Relaxed surfaces of CaSbO2Cl (Cmcm)

Miller indices refer to the conventional cell with roughly a = 5.5 Å, b = 11.6 Å, c = 5.3 Å. A slab's termination, or an adsorbate's site, needn't be the most stable one. Unless it was free, the lattice is the bulk crystal's, which may come from another functional.

A (010) slab (6 Ca, 6 Cl, 12 O and 6 Sb atoms), relaxed in r2SCAN+rVV10:
30
Lattice="5.364 0 0 0 5.4944 0 0 0 32.0096" pbc="T T F"
Cl 1.341 0 7.7
Ca 4.023 0 9.079
Sb 1.341 2.747 9.292
O 2.695 1.484 10.282
O 5.351 1.484 10.282
O 2.695 4.01 10.282
O 5.351 4.01 10.282
Sb 4.023 2.747 11.258
Ca 1.341 0 11.536
Cl 4.023 0 13.055
Cl 1.341 2.747 13.231
Ca 4.023 2.747 14.726
Sb 1.341 0 15.055
O 0 1.276 16.005
O 2.682 1.276 16.005
O 0 4.218 16.005
O 2.682 4.218 16.005
Sb 4.023 0 16.954
Ca 1.341 2.747 17.284
Cl 4.023 2.747 18.779
Cl 1.341 0 18.955
Ca 4.023 0 20.473
Sb 1.341 2.747 20.752
O 0.013 1.484 21.728
O 2.669 1.484 21.728
O 0.013 4.01 21.728
O 2.669 4.01 21.728
Sb 4.023 2.747 22.717
Ca 1.341 0 22.931
Cl 4.023 0 24.309

A (130) slab (8 Ca, 8 Cl, 16 O and 8 Sb atoms), relaxed in r2SCAN+rVV10:
40
Lattice="5.364 0 0 0 10.032 0 0 0 25.9761" pbc="T T F"
Sb 1.341 7.191 7.34
Cl 1.341 0.871 7.545
O 0.048 5.62 7.583
O 2.634 5.62 7.583
Ca 1.341 3.803 8.098
O 2.69 7.868 8.799
O 5.356 7.868 8.799
Ca 4.023 9.833 8.806
Cl 4.023 2.878 8.945
Sb 4.023 6.226 8.937
O 0.001 0.179 10.702
O 2.681 0.179 10.702
Sb 1.341 1.761 10.682
Cl 1.341 5.088 10.718
Ca 1.341 8.257 10.722
Ca 4.023 4.234 11.923
Cl 4.023 7.43 12.045
Sb 4.023 0.667 12.229
O 2.688 2.27 12.178
O 5.358 2.27 12.178
Sb 1.341 6.351 13.747
O 0.006 4.749 13.798
O 2.676 4.749 13.798
Cl 1.341 9.621 13.931
Ca 1.341 2.785 14.053
Cl 4.023 1.931 15.258
Sb 4.023 5.258 15.294
O 2.683 6.84 15.275
O 5.363 6.84 15.275
Ca 4.023 8.794 15.254
Sb 1.341 0.793 17.039
Cl 1.341 4.141 17.032
Ca 1.341 7.218 17.17
O 0.008 9.182 17.178
O 2.674 9.182 17.178
Ca 4.023 3.215 17.878
O 2.73 1.399 18.393
O 5.316 1.399 18.393
Cl 4.023 6.148 18.432
Sb 4.023 9.859 18.636
